Relaxed structures: Cmce Ga(100) on Pmn21 Ag3PS4(010)

3 cells of Ga(100) on 2 of Ag3PS4(010), with [010] along [100]; the film is strained by −0.1% and −3.5% in the plane and +2.2% along its normal. The learned potential PET-MAD placed the film on the substrate, for up to three pairs of terminations. DFT then relaxed up to 6 Å on each side of the interface, with the rest of the substrate held and the rest of the film rigid, and the same atoms of each slab alone.

The interface (Ag48Ga72P16S64), relaxed in r2SCAN+rVV10:
200
Lattice="0 7.5571 0 -12.9774 0 0 0 0 53.76" pbc="T T F"
S -6.92 2.116 7.286
S -0.432 2.116 7.286
S -6.921 5.45 7.293
S -0.432 5.45 7.293
Ag -9.123 1.743 8.264
Ag -2.635 1.743 8.264
P -12.803 3.782 8.329
S -10.75 3.775 8.329
P -6.315 3.782 8.329
S -4.261 3.775 8.329
Ag -9.127 5.804 8.275
Ag -2.638 5.804 8.275
Ag -6.659 0.006 8.748
Ag -0.17 0.006 8.748
S -10.489 0 9.338
S -4 0 9.338
S -7.201 3.778 10.223
S -0.712 3.778 10.223
Ag -9.858 3.776 10.724
Ag -3.369 3.776 10.724
P -9.559 0 11.183
P -3.07 0 11.183
S -7.51 7.554 11.162
S -1.022 7.554 11.162
Ag -12.65 2.185 11.835
Ag -6.161 2.185 11.835
Ag -12.65 5.371 11.835
Ag -6.161 5.371 11.835
S -10.201 1.675 12.193
S -3.712 1.675 12.193
S -10.201 5.882 12.193
S -3.712 5.882 12.193
S -6.957 2.103 14.321
S -0.468 2.103 14.321
S -6.957 5.454 14.321
S -0.468 5.454 14.321
Ag -9.396 1.687 14.639
Ag -2.907 1.687 14.639
Ag -9.396 5.87 14.639
Ag -2.907 5.87 14.639
P -12.811 3.778 15.345
P -6.322 3.778 15.345
S -10.771 3.778 15.363
S -4.282 3.778 15.363
Ag -6.51 0 15.681
Ag -0.021 0 15.681
S -10.432 0 16.161
S -3.943 0 16.161
S -7.188 3.778 17.207
S -0.699 3.778 17.207
Ag -9.754 3.778 17.687
Ag -3.265 3.778 17.687
P -9.566 0 18.023
S -7.527 0 18.005
P -3.078 0 18.023
S -1.038 0 18.005
Ag -12.64 2.092 18.729
Ag -6.152 2.092 18.729
Ag -12.64 5.465 18.729
Ag -6.152 5.465 18.729
S -10.201 1.675 19.047
S -3.712 1.675 19.047
S -10.201 5.882 19.047
S -3.712 5.882 19.047
S -6.957 2.103 21.176
S -0.468 2.103 21.176
S -6.957 5.454 21.176
S -0.468 5.454 21.176
Ag -9.396 1.687 21.494
Ag -2.907 1.687 21.494
Ag -9.396 5.87 21.494
Ag -2.907 5.87 21.494
P -12.811 3.778 22.2
S -10.771 3.778 22.218
P -6.322 3.778 22.2
S -4.282 3.778 22.218
Ag -6.51 0 22.536
Ag -0.021 0 22.536
S -10.432 0 23.015
S -3.943 0 23.015
S -7.188 3.778 24.062
S -0.699 3.778 24.062
Ag -9.754 3.778 24.541
Ag -3.265 3.778 24.541
P -9.566 0 24.877
S -7.527 0 24.86
P -3.078 0 24.877
S -1.038 0 24.86
Ag -12.64 2.092 25.584
Ag -6.152 2.092 25.584
Ag -12.64 5.465 25.584
Ag -6.152 5.465 25.584
S -10.201 1.675 25.902
S -3.712 1.675 25.902
S -10.201 5.882 25.902
S -3.712 5.882 25.902
S -6.957 2.103 28.03
S -0.468 2.103 28.03
S -6.957 5.454 28.03
S -0.468 5.454 28.03
Ag -9.374 1.716 28.337
Ag -2.887 1.809 28.312
Ag -9.367 5.949 28.334
Ag -2.885 5.855 28.326
S -10.766 3.823 28.92
P -12.803 3.777 29.077
P -6.319 3.777 29.086
S -4.28 3.815 29.069
Ag -0.113 0.001 29.366
Ag -6.638 7.549 29.412
S -4.042 0.061 29.638
S -10.518 0.05 29.765
S -7.087 3.728 31.012
S -0.534 3.684 31.017
Ag -9.591 3.56 31.117
Ag -3.05 3.81 31.329
P -3.246 0.04 31.514
P -9.668 7.482 31.627
S -1.197 7.523 31.639
S -7.636 0.03 31.731
S -10.433 5.713 32.377
S -4.025 5.912 32.443
S -3.93 1.714 32.535
S -10.424 1.634 32.623
Ag -0.093 5.449 32.875
Ag -6.673 5.452 32.922
Ag -0.054 1.831 33.033
Ag -6.697 2.24 33.193
Ga -9.267 2.567 34.663
Ga -9.855 5.015 34.768
Ga -3.404 6.239 34.82
Ga -3.165 1.136 34.873
Ga -1.346 4.944 35.142
Ga -12.061 6.105 35.229
Ga -7.747 6.2 35.201
Ga -11.879 1.002 35.3
Ga -5.52 4.974 35.269
Ga -7.363 1.031 35.427
Ga -1.032 2.544 35.354
Ga -5.215 2.587 35.487
Ga -9.895 1.16 37.092
Ga -12.133 2.61 37.421
Ga -11.265 4.89 37.422
Ga -7.004 4.927 37.431
Ga -2.685 4.907 37.442
Ga -9.205 6.34 37.442
Ga -4.763 6.32 37.416
Ga -0.5 6.268 37.408
Ga -1.289 1.026 37.499
Ga -3.428 2.545 37.462
Ga -5.604 1.043 37.564
Ga -7.753 2.605 37.573
Ga -11.314 1.069 39.58
Ga -7.055 1.11 39.748
Ga -2.717 1.108 39.694
Ga -9.237 2.517 39.692
Ga -0.513 2.512 39.731
Ga -4.866 2.572 39.748
Ga -1.277 4.845 39.669
Ga -9.924 4.881 39.715
Ga -5.604 4.919 39.664
Ga -12.087 6.3 39.675
Ga -7.79 6.333 39.682
Ga -3.421 6.305 39.734
Ga -9.899 1.11 41.933
Ga -5.573 1.11 41.933
Ga -1.247 1.11 41.933
Ga -12.061 2.53 41.938
Ga -7.735 2.53 41.938
Ga -3.41 2.53 41.938
Ga -11.375 4.891 41.938
Ga -7.05 4.891 41.938
Ga -2.724 4.891 41.938
Ga -9.212 6.305 41.932
Ga -4.886 6.305 41.932
Ga -0.56 6.305 41.932
Ga -11.264 1.077 44.196
Ga -6.938 1.077 44.196
Ga -2.613 1.077 44.196
Ga -9.102 2.56 44.199
Ga -4.776 2.56 44.199
Ga -0.45 2.56 44.199
Ga -10.002 4.849 44.19
Ga -5.676 4.849 44.19
Ga -1.35 4.849 44.19
Ga -12.165 6.345 44.197
Ga -7.839 6.345 44.197
Ga -3.513 6.345 44.197
Ga -9.719 1.167 46.474
Ga -5.393 1.167 46.474
Ga -1.067 1.167 46.474
Ga -11.882 2.463 46.478
Ga -7.556 2.463 46.478
Ga -3.231 2.463 46.478
Ga -11.563 4.941 46.466
Ga -7.238 4.941 46.466
Ga -2.912 4.941 46.466
Ga -9.402 6.245 46.467
Ga -5.076 6.245 46.467
Ga -0.75 6.245 46.467

The strained slab of Cmce Ga(100) alone (Ga72), relaxed in r2SCAN+rVV10:
72
Lattice="0 7.5571 0 -12.9774 0 0 0 0 25.6" pbc="T T F"
Ga -11.581 1.146 7.179
Ga -7.255 1.146 7.179
Ga -2.929 1.146 7.179
Ga -9.417 2.481 7.178
Ga -5.091 2.481 7.178
Ga -0.765 2.481 7.178
Ga -9.722 4.93 7.169
Ga -5.396 4.93 7.169
Ga -1.071 4.931 7.169
Ga -11.884 6.254 7.168
Ga -7.559 6.254 7.169
Ga -3.233 6.254 7.168
Ga -10.029 1.063 9.428
Ga -5.703 1.064 9.428
Ga -1.377 1.063 9.428
Ga -12.192 2.568 9.427
Ga -7.866 2.569 9.427
Ga -3.54 2.569 9.427
Ga -11.257 4.846 9.423
Ga -6.931 4.847 9.423
Ga -2.605 4.847 9.423
Ga -9.094 6.342 9.421
Ga -4.768 6.342 9.421
Ga -0.442 6.342 9.421
Ga -11.386 1.106 11.684
Ga -7.06 1.106 11.684
Ga -2.734 1.106 11.684
Ga -9.222 2.531 11.684
Ga -4.896 2.531 11.684
Ga -0.57 2.531 11.684
Ga -9.902 4.884 11.681
Ga -5.577 4.884 11.681
Ga -1.251 4.884 11.681
Ga -12.065 6.309 11.679
Ga -7.739 6.309 11.679
Ga -3.413 6.309 11.679
Ga -9.905 1.11 13.916
Ga -5.579 1.11 13.916
Ga -1.253 1.11 13.916
Ga -12.067 2.53 13.92
Ga -7.741 2.53 13.92
Ga -3.416 2.53 13.92
Ga -11.381 4.892 13.921
Ga -7.055 4.892 13.921
Ga -2.73 4.892 13.921
Ga -9.218 6.306 13.915
Ga -4.892 6.306 13.915
Ga -0.566 6.306 13.915
Ga -11.27 1.078 16.179
Ga -6.944 1.078 16.179
Ga -2.618 1.078 16.179
Ga -9.108 2.561 16.181
Ga -4.782 2.561 16.181
Ga -0.456 2.561 16.181
Ga -10.008 4.849 16.172
Ga -5.682 4.849 16.172
Ga -1.356 4.849 16.172
Ga -12.17 6.345 16.18
Ga -7.845 6.345 16.18
Ga -3.519 6.345 16.18
Ga -11.569 4.942 18.449
Ga -7.243 4.942 18.449
Ga -2.918 4.942 18.449
Ga -9.407 6.245 18.45
Ga -5.082 6.245 18.45
Ga -0.756 6.245 18.45
Ga -9.725 1.168 18.457
Ga -5.399 1.168 18.457
Ga -1.073 1.168 18.457
Ga -11.888 2.464 18.46
Ga -7.562 2.464 18.46
Ga -3.236 2.464 18.46
